Relaxed structures: Pnma SrSnO3(001) on Imma MgB7(010)

1 cell of SrSnO3(001) on 1 of MgB7(010), with [100] along [100]; the film is strained by +4.1% and +0.1% in the plane and −1.5% along its normal. The learned potential PET-MAD placed the film on the substrate, for up to three pairs of terminations. DFT then relaxed up to 6 Å on each side of the interface, with the rest of the substrate held and the rest of the film rigid, and the same atoms of each slab alone.

The interface (112 B, 16 Mg, 42 O, 14 Sn and 14 Sr atoms), relaxed in r2SCAN+rVV10:
198
Lattice="5.9545 0 0 0 8.0925 0 0 0 53.76" pbc="T T F"
Mg 4.498 1.989 6.813
Mg 5.935 5.217 7.284
B 5.944 7.854 7.726
B 3 4.261 7.797
B 0.029 3.065 8.039
B 2.958 0.984 8.184
B 0.026 1.389 8.485
B 2.97 2.672 8.487
B 4.498 0.346 8.581
B 1.458 0.353 8.577
B 1.521 3.699 8.582
B 4.454 3.698 8.613
B 2.051 5.392 8.775
B 3.911 5.39 8.786
B 0.949 6.776 8.799
B 5.014 6.773 8.806
B 0.932 1.325 10.07
B 5.027 1.327 10.082
B 2.05 2.719 10.082
B 3.91 2.719 10.1
B 1.515 4.409 10.244
B 1.471 7.732 10.246
B 4.447 4.406 10.26
B 2.979 5.47 10.297
B 0.001 6.676 10.311
B 4.482 7.734 10.252
B 0.002 4.97 10.931
B 2.977 7.168 10.935
B 0.001 0.204 11.147
B 2.977 3.841 11.148
Mg 2.977 1.097 12.013
Mg 0 2.95 12.013
Mg 1.489 6.069 12.013
Mg 4.466 6.069 12.013
B 0 0.198 12.885
B 2.977 3.848 12.885
B 0 4.98 13.141
B 2.977 7.159 13.141
B 1.506 4.408 13.803
B 4.448 4.408 13.803
B 2.977 5.473 13.757
B 0 6.666 13.757
B 1.471 7.731 13.803
B 4.484 7.731 13.803
B 0.927 1.322 13.951
B 5.027 1.322 13.951
B 2.05 2.724 13.951
B 3.904 2.724 13.951
B 2.05 5.368 15.284
B 3.904 5.368 15.284
B 0.927 6.771 15.284
B 5.027 6.771 15.284
B 1.471 0.361 15.432
B 4.484 0.361 15.432
B 1.506 3.685 15.432
B 4.448 3.685 15.432
B 0 1.427 15.478
B 2.977 2.619 15.478
B 2.977 0.934 16.094
B 0 3.113 16.094
B 2.977 4.244 16.35
B 0 7.894 16.35
Mg 1.489 2.023 17.221
Mg 4.466 2.023 17.221
Mg 0 5.143 17.221
Mg 2.977 6.996 17.221
B 2.977 4.244 18.093
B 0 7.894 18.093
B 2.977 0.934 18.349
B 0 3.113 18.349
B 1.471 0.361 19.011
B 4.483 0.361 19.011
B 0 1.427 18.965
B 2.977 2.619 18.965
B 1.506 3.685 19.011
B 4.448 3.685 19.011
B 2.05 5.368 19.159
B 3.904 5.368 19.159
B 0.927 6.771 19.159
B 5.027 6.771 19.159
B 0.927 1.322 20.492
B 5.027 1.322 20.492
B 2.05 2.724 20.492
B 3.904 2.724 20.492
B 1.506 4.408 20.64
B 4.448 4.408 20.64
B 1.471 7.731 20.64
B 4.483 7.731 20.64
B 2.977 5.473 20.686
B 0 6.666 20.686
B 0 4.98 21.302
B 2.977 7.159 21.302
B 0 0.198 21.558
B 2.977 3.848 21.558
Mg 2.977 1.097 22.43
Mg 0 2.95 22.43
Mg 1.489 6.069 22.43
Mg 4.466 6.069 22.43
B 5.946 0.215 23.304
B 2.988 3.833 23.298
B 5.952 4.978 23.548
B 2.976 7.164 23.558
B 1.514 4.398 24.183
B 4.449 4.403 24.224
B 2.98 5.462 24.154
B 5.944 6.67 24.182
B 1.457 7.737 24.204
B 4.483 7.742 24.241
B 0.917 1.338 24.363
B 5.033 1.342 24.388
B 2.058 2.717 24.364
B 3.911 2.722 24.394
B 2.009 5.327 25.629
B 3.919 5.337 25.675
B 0.908 6.762 25.678
B 5.035 6.774 25.726
B 1.463 0.384 25.795
B 1.496 3.671 25.788
B 4.509 0.391 25.875
B 5.937 1.467 25.922
B 2.99 2.635 25.943
B 4.451 3.681 25.875
B 2.99 0.976 26.454
B 5.954 3.225 26.535
B 2.947 4.201 26.714
B 0.039 7.989 26.76
Mg 2.88 6.917 26.931
Mg 1.401 2.005 27.63
O 0.24 3.611 28.08
O 0.178 0.135 28.181
O 2.279 6.268 28.724
Sn 2.232 4.243 29.025
Sr 4.714 2.073 29.109
Sr 5.447 6.042 29.156
Sn 2.24 0.114 29.298
O 2.151 2.196 29.562
O 3.933 4.399 30.324
O 3.993 7.915 30.382
O 0.962 4.584 30.676
O 1.024 7.865 30.858
O 5.368 2.143 31.55
Sn 5.256 4.166 31.927
Sr 2.52 6.14 31.941
Sn 5.259 0.11 31.978
Sr 2.024 2.174 32.059
O 5.108 6.176 32.342
O 3.565 0.431 33.167
O 3.562 3.882 33.153
O 0.589 0.415 33.558
O 0.589 3.888 33.558
O 2.175 6.198 34.397
Sr 5.042 2.151 34.716
Sn 2.273 0.129 34.77
Sn 2.273 4.175 34.77
Sr 5.46 6.198 34.824
O 2.372 2.152 35.143
O 3.957 4.462 35.981
O 3.958 7.934 35.981
O 0.98 4.463 36.375
O 0.981 7.934 36.374
O 5.349 2.152 37.213
Sr 2.483 6.198 37.532
Sn 5.25 0.129 37.585
Sr 2.064 2.152 37.64
Sn 5.25 4.175 37.586
O 5.152 6.198 37.959
O 3.566 0.415 38.797
O 3.566 3.888 38.798
O 0.589 0.415 39.189
O 0.589 3.888 39.189
O 2.175 6.198 40.028
Sr 5.042 2.151 40.347
Sn 2.273 0.129 40.401
Sn 2.273 4.175 40.401
Sr 5.46 6.198 40.455
O 2.372 2.152 40.774
O 3.957 4.462 41.612
O 3.958 7.934 41.612
O 0.98 4.463 42.006
O 0.981 7.934 42.005
O 5.409 2.152 42.861
Sr 2.468 6.198 43.148
Sn 5.244 0.126 43.234
Sr 1.995 2.151 43.217
Sn 5.243 4.177 43.234
O 5.077 6.197 43.629
O 3.452 0.406 44.23
O 3.452 3.897 44.231
O 0.548 0.324 44.923
O 0.549 3.978 44.923
Sn 2.406 0.174 45.941
Sn 2.404 4.128 45.94
O 1.957 6.198 45.868
Sr 5.306 6.199 46.142
Sr 5.238 2.153 46.27
O 1.922 2.151 46.394
O 4.056 0.06 46.987
O 4.054 4.241 46.987

The strained slab of Pnma SrSnO3(001) alone (42 O, 14 Sn and 14 Sr atoms), relaxed in r2SCAN+rVV10:
70
Lattice="5.9545 0 0 0 8.0925 0 0 0 32" pbc="T T F"
O 0.496 0.222 6.596
O 0.496 4.127 6.596
O 2.59 6.221 7.205
Sr 5.26 6.221 7.286
Sr 5.189 2.175 7.422
Sn 2.134 0.107 7.649
Sn 2.134 4.243 7.649
O 2.564 2.175 7.739
O 3.996 4.395 8.653
O 3.996 8.047 8.654
O 1.094 4.474 9.359
O 1.094 7.969 9.359
O 5.422 2.175 9.945
Sn 5.254 0.154 10.341
Sn 5.253 4.196 10.341
Sr 2.078 2.175 10.428
Sr 2.552 6.221 10.363
O 5.085 6.221 10.72
O 3.573 0.445 11.57
O 3.572 3.906 11.569
O 0.57 0.439 11.973
O 0.57 3.912 11.973
O 2.155 6.221 12.812
Sr 5.022 2.175 13.131
Sn 2.254 0.152 13.185
Sn 2.253 4.199 13.185
Sr 5.441 6.221 13.239
O 2.353 2.175 13.558
O 3.938 4.486 14.396
O 3.939 7.958 14.396
O 0.961 4.486 14.789
O 0.961 7.957 14.789
O 5.33 2.175 15.627
Sr 2.464 6.222 15.946
Sn 5.231 0.152 16
Sn 5.231 4.199 16.001
Sr 2.045 2.175 16.055
O 5.133 6.221 16.373
O 3.547 0.439 17.212
O 3.547 3.912 17.213
O 0.57 0.439 17.604
O 0.57 3.912 17.604
O 2.155 6.221 18.443
Sn 2.254 0.152 18.816
Sr 5.022 2.175 18.762
Sn 2.253 4.199 18.816
Sr 5.441 6.221 18.87
O 2.353 2.175 19.189
O 3.938 4.486 20.027
O 3.939 7.958 20.027
O 0.961 4.486 20.421
O 0.961 7.957 20.42
O 5.39 2.176 21.276
Sn 5.224 0.149 21.648
Sr 1.976 2.175 21.631
Sn 5.223 4.2 21.648
Sr 2.449 6.222 21.563
O 5.057 6.221 22.044
O 3.433 0.429 22.645
O 3.433 3.92 22.645
O 0.529 0.348 23.338
O 0.529 4.001 23.338
O 1.938 6.222 24.283
Sn 2.387 0.197 24.356
Sn 2.385 4.152 24.355
Sr 5.287 6.223 24.557
Sr 5.218 2.177 24.685
O 1.903 2.175 24.809
O 4.037 0.084 25.402
O 4.035 4.265 25.402

The interface (112 B, 16 Mg, 42 O, 14 Sn and 14 Sr atoms), relaxed in r2SCAN+rVV10:
198
Lattice="5.9545 0 0 0 8.0925 0 0 0 56" pbc="T T F"
Mg 4.498 1.989 7.559
Mg 5.935 5.217 8.031
B 3 4.261 8.543
B 5.944 7.854 8.473
B 0.029 3.065 8.786
B 2.958 0.984 8.931
B 0.026 1.389 9.232
B 2.97 2.672 9.234
B 4.498 0.346 9.328
B 1.458 0.353 9.324
B 1.521 3.699 9.329
B 4.454 3.698 9.359
B 2.051 5.392 9.521
B 3.911 5.39 9.532
B 0.949 6.776 9.546
B 5.014 6.773 9.552
B 0.932 1.325 10.816
B 5.027 1.327 10.828
B 2.05 2.719 10.829
B 3.91 2.719 10.847
B 1.515 4.409 10.991
B 4.447 4.406 11.006
B 2.979 5.47 11.043
B 1.471 7.732 10.992
B 4.482 7.734 10.998
B 0.001 6.676 11.058
B 0.002 4.97 11.677
B 2.977 7.168 11.682
B 0.001 0.204 11.894
B 2.977 3.841 11.895
Mg 2.977 1.097 12.76
Mg 0 2.95 12.76
Mg 1.489 6.069 12.76
Mg 4.466 6.069 12.76
B 0 0.198 13.631
B 2.977 3.848 13.631
B 0 4.98 13.888
B 2.977 7.159 13.888
B 1.506 4.408 14.55
B 4.448 4.408 14.55
B 2.977 5.473 14.503
B 0 6.666 14.503
B 1.471 7.731 14.55
B 4.484 7.731 14.55
B 0.927 1.322 14.698
B 5.027 1.322 14.698
B 2.05 2.724 14.698
B 3.904 2.724 14.698
B 2.05 5.368 16.03
B 3.904 5.368 16.03
B 0.927 6.771 16.03
B 5.027 6.771 16.03
B 1.471 0.361 16.178
B 4.484 0.361 16.178
B 0 1.427 16.225
B 2.977 2.619 16.225
B 1.506 3.685 16.178
B 4.448 3.685 16.178
B 2.977 0.934 16.84
B 0 3.113 16.84
B 2.977 4.244 17.097
B 0 7.894 17.097
Mg 1.489 2.023 17.968
Mg 4.466 2.023 17.968
Mg 0 5.143 17.968
Mg 2.977 6.996 17.968
B 2.977 4.244 18.839
B 0 7.894 18.839
B 2.977 0.934 19.096
B 0 3.113 19.096
B 0 1.427 19.711
B 2.977 2.619 19.711
B 1.471 0.361 19.758
B 4.483 0.361 19.758
B 1.506 3.685 19.758
B 4.448 3.685 19.758
B 2.05 5.368 19.906
B 3.904 5.368 19.906
B 0.927 6.771 19.906
B 5.027 6.771 19.906
B 0.927 1.322 21.238
B 5.027 1.322 21.238
B 2.05 2.724 21.238
B 3.904 2.724 21.238
B 1.506 4.408 21.386
B 4.448 4.408 21.386
B 2.977 5.473 21.433
B 0 6.666 21.433
B 1.471 7.731 21.386
B 4.483 7.731 21.386
B 0 4.98 22.048
B 2.977 7.159 22.048
B 0 0.198 22.305
B 2.977 3.848 22.305
Mg 2.977 1.097 23.176
Mg 0 2.95 23.176
Mg 1.489 6.069 23.176
Mg 4.466 6.069 23.176
B 2.979 3.822 24.028
B 5.95 0.189 24.069
B 0.002 4.967 24.286
B 2.974 7.148 24.32
B 1.513 4.386 24.936
B 4.448 4.389 24.935
B 2.98 5.445 24.904
B 5.949 6.644 24.94
B 1.458 7.706 24.985
B 4.483 7.708 24.998
B 0.917 1.297 25.145
B 5.032 1.297 25.147
B 2.051 2.69 25.088
B 3.917 2.693 25.083
B 2.045 5.314 26.415
B 3.916 5.325 26.424
B 4.454 3.643 26.532
B 1.533 3.651 26.532
B 0.911 6.731 26.454
B 5.018 6.736 26.475
B 1.454 0.346 26.614
B 4.481 0.34 26.642
B 3.01 2.568 26.592
B 5.94 1.358 26.725
B 5.952 3.05 26.984
B 2.978 0.956 27.22
B 3.035 4.122 27.446
B 5.941 7.89 27.573
Mg 2.795 6.929 27.884
Mg 1.59 2.297 28.41
O 3.151 3.846 28.872
O 5.935 7.983 29.01
O 0.397 3.6 29.349
O 2.268 6.365 29.768
Sr 4.651 2.036 29.961
Sn 1.885 0.323 30.346
Sn 1.908 4.423 30.382
Sr 5.025 6.163 30.381
O 3.683 8.012 31.503
O 3.577 4.422 31.575
O 0.621 7.809 31.883
O 0.65 4.71 31.965
O 5.153 2.207 32.657
Sn 4.951 0.181 33.102
Sn 4.933 4.211 33.138
Sr 2.205 6.314 33.14
Sr 1.743 2.229 33.246
O 4.749 6.241 33.527
O 3.251 0.498 34.317
O 3.266 3.888 34.354
O 0.284 0.463 34.733
O 0.285 3.936 34.733
O 1.871 6.246 35.572
Sn 1.968 0.176 35.945
Sr 4.737 2.199 35.891
Sn 1.969 4.223 35.945
Sr 5.156 6.246 35.999
O 2.068 2.199 36.318
O 3.654 4.51 37.156
O 3.653 7.981 37.156
O 0.676 4.51 37.549
O 0.676 7.981 37.55
O 5.045 2.199 38.388
Sr 2.179 6.245 38.707
Sn 4.946 0.176 38.761
Sr 1.76 2.199 38.815
Sn 4.946 4.223 38.76
O 4.848 6.246 39.134
O 3.262 0.463 39.973
O 3.262 3.936 39.972
O 0.284 0.463 40.364
O 0.285 3.936 40.364
O 1.871 6.246 41.203
Sr 4.737 2.199 41.522
Sn 1.968 0.176 41.576
Sn 1.969 4.223 41.576
Sr 5.156 6.246 41.63
O 2.068 2.199 41.949
O 3.654 4.51 42.788
O 3.653 7.981 42.787
O 0.676 4.51 43.18
O 0.676 7.981 43.181
O 4.956 2.187 43.991
Sr 2.18 6.256 44.344
Sn 4.962 0.185 44.403
Sr 1.807 2.221 44.413
Sn 4.93 4.219 44.39
O 4.902 6.254 44.786
O 3.184 0.386 45.406
O 0.352 3.728 45.751
O 3.366 4.115 45.873
O 0.289 0.477 46.186
O 1.74 6.253 46.925
Sn 2.155 0.216 47.126
Sn 1.667 4.185 47.182
Sr 5.032 6.26 47.307
Sr 4.814 2.265 47.433
O 2.215 2.255 47.535
O 3.758 0.001 48.22
O 0.104 4.285 48.386

The strained slab of Pnma SrSnO3(001) alone (42 O, 14 Sn and 14 Sr atoms), relaxed in r2SCAN+rVV10:
70
Lattice="5.9545 0 0 0 8.0925 0 0 0 33.6" pbc="T T F"
O 0.138 0.374 7.285
O 0.138 4.279 7.285
O 2.233 6.372 7.895
Sr 4.902 6.373 7.978
Sr 4.831 2.327 8.111
Sn 1.776 0.258 8.338
Sn 1.776 4.395 8.338
O 2.204 2.326 8.428
O 3.638 0.107 9.343
O 3.638 4.546 9.343
O 0.735 0.027 10.047
O 0.736 4.626 10.047
O 5.064 2.326 10.634
Sn 4.895 0.306 11.03
Sn 4.895 4.347 11.03
Sr 1.72 2.327 11.116
Sr 2.194 6.373 11.052
O 4.726 6.373 11.409
O 3.214 0.596 12.258
O 3.214 4.057 12.259
O 0.211 0.59 12.662
O 0.211 4.063 12.662
O 1.797 6.373 13.501
Sr 4.664 2.327 13.82
Sn 1.895 0.303 13.874
Sn 1.896 4.35 13.874
Sr 5.082 6.373 13.928
O 1.994 2.327 14.247
O 3.579 0.016 15.085
O 3.581 4.637 15.085
O 0.602 0.016 15.478
O 0.603 4.637 15.478
O 4.972 2.326 16.317
Sr 2.105 6.373 16.635
Sn 4.872 0.303 16.69
Sr 1.686 2.327 16.744
Sn 4.873 4.35 16.689
O 4.774 6.373 17.062
O 3.188 0.59 17.902
O 3.189 4.063 17.901
O 0.211 0.59 18.293
O 0.211 4.063 18.293
O 1.797 6.373 19.132
Sn 1.895 0.303 19.505
Sr 4.664 2.327 19.451
Sn 1.896 4.35 19.505
Sr 5.082 6.373 19.559
O 1.994 2.327 19.878
O 3.579 0.016 20.716
O 3.581 4.637 20.716
O 0.602 0.016 21.11
O 0.603 4.637 21.109
O 4.883 2.314 21.92
Sn 4.889 0.312 22.332
Sr 1.734 2.349 22.341
Sn 4.856 4.346 22.318
Sr 2.107 6.383 22.273
O 4.828 6.381 22.715
O 3.11 0.513 23.335
O 0.278 3.855 23.68
O 3.293 4.242 23.801
O 0.215 0.604 24.115
O 1.667 6.38 24.854
Sn 2.082 0.343 25.055
Sn 1.593 4.312 25.111
Sr 4.959 6.387 25.236
Sr 4.741 2.392 25.362
O 2.141 2.382 25.463
O 3.685 0.129 26.149
O 0.03 4.412 26.315
